Relaxed structures from a DFT study of TaF5 adsorbed on Si(100)-(2×1), with one H on each dimer atom

They can include metastable forms and reference structures, such as a clean host or a free molecule. Learned potentials proposed many of the starting structures, and made any amorphous part.

A slab (F5H24Si56Ta), relaxed in r2SCAN+rVV10 with the first 32 atoms held:
86
Lattice="10.8715 0 0 0 10.8715 0 0 0 31" pbc="T T F"
H 0.806 0.806 5.006
H 6.239 0.804 5
H 1.912 1.912 5.006
H 7.35 1.914 5
H 3.524 3.524 5.006
H 8.957 3.522 5
H 4.63 4.63 5.006
H 10.068 4.632 5
H 0.804 6.239 5
H 6.242 6.242 5.006
H 7.348 7.348 5.006
H 1.914 7.35 5
H 3.522 8.957 5
H 8.959 8.959 5.006
H 4.632 10.068 5
H 10.066 10.066 5.006
Si 0 0 5.928
Si 5.436 0 5.928
Si 2.718 2.718 5.928
Si 8.154 2.718 5.928
Si 0 5.436 5.928
Si 5.436 5.436 5.928
Si 2.718 8.154 5.928
Si 8.154 8.154 5.928
Si 4.077 1.359 7.287
Si 9.513 1.359 7.287
Si 1.359 4.077 7.287
Si 6.795 4.077 7.287
Si 4.077 6.795 7.287
Si 9.513 6.795 7.287
Si 1.359 9.513 7.287
Si 6.795 9.513 7.287
Si 8.132 0.022 8.645
Si 5.46 2.694 8.644
Si 10.85 2.743 8.643
Si 8.178 5.414 8.641
Si 2.694 5.46 8.646
Si 0.022 8.132 8.646
Si 5.411 8.176 8.643
Si 2.74 10.848 8.641
Si 1.357 1.356 9.915
Si 4.078 4.076 9.918
Si 6.799 6.798 9.914
Si 9.513 9.513 9.924
Si 6.796 1.358 10.084
Si 9.519 4.086 10.081
Si 1.359 6.796 10.088
Si 4.068 9.506 10.081
Si 0.004 0 11.239
Si 2.718 2.712 11.23
Si 5.443 5.436 11.229
Si 8.155 8.15 11.239
Si 8.165 2.724 11.473
Si 10.868 5.448 11.496
Si 2.706 8.158 11.496
Si 5.43 10.861 11.473
Si 9.593 1.296 12.719
Si 3.995 1.413 12.715
Si 1.417 3.985 12.721
Si 6.741 4.159 12.715
Si 4.17 6.737 12.721
Si 9.435 6.881 12.747
Si 6.859 9.433 12.718
Si 1.273 9.591 12.747
Si 3.283 4.872 13.829
Si 4.973 3.181 13.916
Si 8.631 10.394 13.926
Si 2.212 0.504 13.96
Si 0.507 2.206 13.963
Si 7.651 5.943 13.96
Si 5.949 7.647 13.963
Si 10.326 8.7 13.951
H 5.304 2.851 15.332
H 3.002 5.152 15.303
F 0.505 5.806 15.314
F 2.353 7.656 15.297
H 5.555 8.027 15.35
H 8.251 10.775 15.318
H 2.602 0.131 15.351
H 0.128 2.6 15.35
H 8.023 5.553 15.351
H 10.631 8.395 15.376
Ta 1.819 6.352 16.556
F 1.675 4.657 17.328
F 3.524 6.502 17.305
F 0.824 7.362 17.728

A slab (F5H24Si56Ta), relaxed in r2SCAN+rVV10 with the first 32 atoms held:
86
Lattice="10.8715 0 0 0 10.8715 0 0 0 31" pbc="T T F"
H 0.806 0.806 5.006
H 6.239 0.804 5
H 1.912 1.912 5.006
H 7.35 1.914 5
H 3.524 3.524 5.006
H 8.957 3.522 5
H 4.63 4.63 5.006
H 10.068 4.632 5
H 0.804 6.239 5
H 6.242 6.242 5.006
H 7.348 7.348 5.006
H 1.914 7.35 5
H 3.522 8.957 5
H 8.959 8.959 5.006
H 4.632 10.068 5
H 10.066 10.066 5.006
Si 0 0 5.928
Si 5.436 0 5.928
Si 2.718 2.718 5.928
Si 8.154 2.718 5.928
Si 0 5.436 5.928
Si 5.436 5.436 5.928
Si 2.718 8.154 5.928
Si 8.154 8.154 5.928
Si 4.077 1.359 7.287
Si 9.513 1.359 7.287
Si 1.359 4.077 7.287
Si 6.795 4.077 7.287
Si 4.077 6.795 7.287
Si 9.513 6.795 7.287
Si 1.359 9.513 7.287
Si 6.795 9.513 7.287
Si 8.132 0.022 8.645
Si 5.46 2.694 8.644
Si 10.85 2.743 8.643
Si 8.178 5.414 8.641
Si 2.694 5.459 8.646
Si 0.022 8.132 8.646
Si 5.411 8.176 8.643
Si 2.74 10.848 8.641
Si 1.356 1.355 9.915
Si 4.078 4.076 9.918
Si 6.799 6.798 9.914
Si 9.513 9.513 9.924
Si 6.796 1.358 10.084
Si 9.519 4.086 10.081
Si 1.358 6.795 10.088
Si 4.068 9.506 10.081
Si 0.004 -0.001 11.239
Si 2.718 2.711 11.229
Si 5.443 5.436 11.229
Si 8.154 8.15 11.239
Si 8.165 2.724 11.473
Si 10.868 5.448 11.496
Si 2.706 8.157 11.496
Si 5.43 10.86 11.473
Si 9.592 1.295 12.718
Si 3.995 1.413 12.715
Si 1.416 3.984 12.721
Si 6.74 4.159 12.714
Si 4.169 6.737 12.721
Si 9.434 6.881 12.747
Si 6.858 9.432 12.719
Si 1.273 9.59 12.747
Si 3.282 4.871 13.83
Si 4.973 3.181 13.916
Si 8.631 10.394 13.926
Si 2.211 0.503 13.96
Si 0.507 2.205 13.963
Si 7.65 5.942 13.96
Si 5.948 7.646 13.963
Si 10.326 8.699 13.951
H 5.303 2.85 15.332
H 3.001 5.151 15.304
F 0.499 5.799 15.308
F 2.346 7.649 15.305
H 8.251 10.774 15.318
H 2.601 0.13 15.351
H 0.127 2.599 15.35
H 8.023 5.552 15.35
H 5.554 8.026 15.35
H 10.63 8.394 15.376
Ta 1.809 6.341 16.557
F 1.666 4.64 17.318
F 3.51 6.491 17.316
F 0.805 7.342 17.729
